Relaxed crystal structures

Mn6GaSiC2 (Fm-3m), relaxed in r2SCAN:
{"group": "Fm-3m", "cell": {"a": 7.871}, "sites": [["Mn", "24d", 0, 0.25, 0.25], ["Ga", "4a", 0, 0, 0], ["Si", "4b", 0.5, 0.5, 0.5], ["C", "8c", 0.25, 0.25, 0.25]]}

Mn5Si3C (P63/mcm), relaxed in r2SCAN:
{"group": "P6_3/mcm", "cell": {"a": 6.945, "c": 4.884}, "sites": [["Mn", "4d", "1/3", "2/3", 0], ["Mn", "6g", 0.2312, 0, 0.25], ["Si", "6g", 0.5873, 0, 0.25], ["C", "2b", 0, 0, 0]]}

Mn3Fe2SiC (Fd-3m), relaxed in r2SCAN:
{"group": "Fd-3m", "origin": 2, "cell": {"a": 10.796}, "sites": [["Mn", "48f", 0.3162, 0.125, 0.125], ["Fe", "32e", 0.2925, 0.2925, 0.2925], ["Si", "16d", 0.5, 0.5, 0.5], ["C", "16c", 0, 0, 0]]}

Cr2Mn3SiC (Fd-3m), relaxed in r2SCAN:
{"group": "Fd-3m", "origin": 2, "cell": {"a": 11.022}, "sites": [["Mn", "48f", 0.3144, 0.125, 0.125], ["Cr", "32e", 0.2874, 0.2874, 0.2874], ["Si", "16d", 0.5, 0.5, 0.5], ["C", "16c", 0, 0, 0]]}

V3Mn3Fe4Si2C2 (F-43m), relaxed in r2SCAN:
{"group": "F-43m", "cell": {"a": 10.679}, "sites": [["Mn", "24f", 0.1946, 0, 0], ["V", "24g", 0.558, 0.25, 0.25], ["Fe", "16e", 0.1674, 0.1674, 0.1674], ["Fe", "16e", 0.5867, 0.5867, 0.5867], ["Si", "16e", 0.3782, 0.3782, 0.3782], ["C", "16e", 0.88, 0.88, 0.88]]}

La2Mn4GeSiC2 (Amm2), relaxed in r2SCAN:
{"group": "Amm2", "cell": {"a": 7.465, "b": 3.885, "c": 11.377}, "sites": [["La", "2a", 0, 0, 0.547], ["La", "2b", 0.5, 0, 0.4575], ["Mn", "4c", 0.1907, 0, 0.837], ["Mn", "4c", 0.3002, 0, 0.1673], ["Si", "2a", 0, 0, 0.2707], ["Ge", "2b", 0.5, 0, 0.7355], ["C", "4c", 0.2492, 0, 0.0014]]}

Pr2Mn4GeSiC2 (Amm2), relaxed in r2SCAN:
{"group": "Amm2", "cell": {"a": 7.294, "b": 3.943, "c": 11.043}, "sites": [["Pr", "2a", 0, 0, 0.547], ["Pr", "2b", 0.5, 0, 0.4564], ["Mn", "4c", 0.185, 0, 0.8354], ["Mn", "4c", 0.3058, 0, 0.168], ["Si", "2a", 0, 0, 0.2674], ["Ge", "2b", 0.5, 0, 0.7362], ["C", "4c", 0.2486, 0, 0.001]]}

La4Mn8GeSi3C4 (Pmm2), relaxed in r2SCAN:
{"group": "Pmm2", "cell": {"a": 7.341, "b": 3.969, "c": 11.26}, "sites": [["La", "1a", 0, 0, 0.547], ["La", "1b", 0, 0.5, 0.0517], ["La", "1c", 0.5, 0, 0.4548], ["La", "1d", 0.5, 0.5, 0.9594], ["Mn", "2e", 0.184, 0, 0.8423], ["Mn", "2f", 0.3081, 0.5, 0.6651], ["Mn", "2f", 0.1933, 0.5, 0.3345], ["Mn", "2e", 0.3066, 0, 0.1716], ["Si", "1a", 0, 0, 0.2705], ["Si", "1b", 0, 0.5, 0.7725], ["Si", "1d", 0.5, 0.5, 0.2356], ["Ge", "1c", 0.5, 0, 0.7341], ["C", "2e", 0.2526, 0, 0.0064], ["C", "2f", 0.2468, 0.5, 0.4996]]}

Pr4Mn8GeSi3C4 (Pmm2), relaxed in r2SCAN:
{"group": "Pmm2", "cell": {"a": 7.304, "b": 3.917, "c": 11.11}, "sites": [["Pr", "1a", 0, 0, 0.547], ["Pr", "1b", 0, 0.5, 0.052], ["Pr", "1c", 0.5, 0, 0.4567], ["Pr", "1d", 0.5, 0.5, 0.9617], ["Mn", "2e", 0.184, 0, 0.8426], ["Mn", "2f", 0.3078, 0.5, 0.667], ["Mn", "2f", 0.1922, 0.5, 0.3353], ["Mn", "2e", 0.3077, 0, 0.1731], ["Si", "1a", 0, 0, 0.2701], ["Si", "1b", 0, 0.5, 0.7725], ["Si", "1d", 0.5, 0.5, 0.2382], ["Ge", "1c", 0.5, 0, 0.7364], ["C", "2e", 0.2522, 0, 0.0073], ["C", "2f", 0.2472, 0.5, 0.501]]}

Pr4Mn8GeSi3C4 (Pm), relaxed in PBEsol:
{"group": "Pm", "cell": {"a": 6.859, "b": 3.947, "c": 10.435, "beta": 90.08}, "sites": [["Pr", "1a", 0, 0, 0], ["Pr", "1a", 0.4991, 0, 0.903], ["Pr", "1b", 0.0465, 0.5, 0.5016], ["Pr", "1b", 0.5465, 0.5, 0.4047], ["Mn", "1a", 0.2098, 0, 0.2736], ["Mn", "1a", 0.3521, 0, 0.6123], ["Mn", "1a", 0.7182, 0, 0.635], ["Mn", "1a", 0.8552, 0, 0.295], ["Mn", "1b", 0.1951, 0.5, 0.7922], ["Mn", "1b", 0.322, 0.5, 0.1335], ["Mn", "1b", 0.699, 0.5, 0.1097], ["Mn", "1b", 0.8281, 0.5, 0.7692], ["Ge", "1a", 0.5449, 0, 0.183], ["Si", "1a", 0.0498, 0, 0.722], ["Si", "1b", 0.4973, 0.5, 0.6828], ["Si", "1b", 0.996, 0.5, 0.2217], ["C", "1a", 0.2882, 0, 0.4445], ["C", "1a", 0.7891, 0, 0.4633], ["C", "1b", 0.2563, 0.5, 0.9609], ["C", "1b", 0.7581, 0.5, 0.9414]]}

Pr4Mn8GeSi3C4 (Pm), relaxed in r2SCAN:
{"group": "Pm", "cell": {"a": 7.877, "b": 7.241, "c": 5.841, "beta": 109.7}, "sites": [["Pr", "1a", 0.273, 0, 0.092], ["Pr", "1a", 0.7734, 0, 0.0908], ["Pr", "1b", 0.2264, 0.5, 0.9065], ["Pr", "1b", 0.7276, 0.5, 0.9067], ["Mn", "2c", 0.417, 0.1844, 0.6671], ["Mn", "2c", 0.9167, 0.1883, 0.665], ["Mn", "2c", 0.0794, 0.3091, 0.3318], ["Mn", "2c", 0.5874, 0.3093, 0.3322], ["Si", "1a", 0.1324, 0, 0.5314], ["Si", "1a", 0.634, 0, 0.531], ["Si", "1b", 0.8674, 0.5, 0.468], ["Ge", "1b", 0.3669, 0.5, 0.4664], ["C", "2c", -0.0003, 0.2495, -0.0022], ["C", "2c", 0.5002, 0.2491, -0.0011]]}

Pr4Mn8GeSi3C4 (P4mm), relaxed in r2SCAN:
{"group": "P4mm", "cell": {"a": 5.655, "c": 10.932}, "sites": [["Pr", "2c", 0.5, 0, 0], ["Pr", "2c", 0.5, 0, 0.4983], ["Mn", "4d", 0.2434, 0.2434, 0.2524], ["Mn", "4d", 0.2415, 0.2415, 0.7485], ["C", "2c", 0.5, 0, 0.2513], ["C", "2c", 0.5, 0, 0.7478], ["Si", "1a", 0, 0, 0.1095], ["Si", "1a", 0, 0, 0.8926], ["Si", "1b", 0.5, 0.5, 0.3815], ["Ge", "1b", 0.5, 0.5, 0.6125]]}
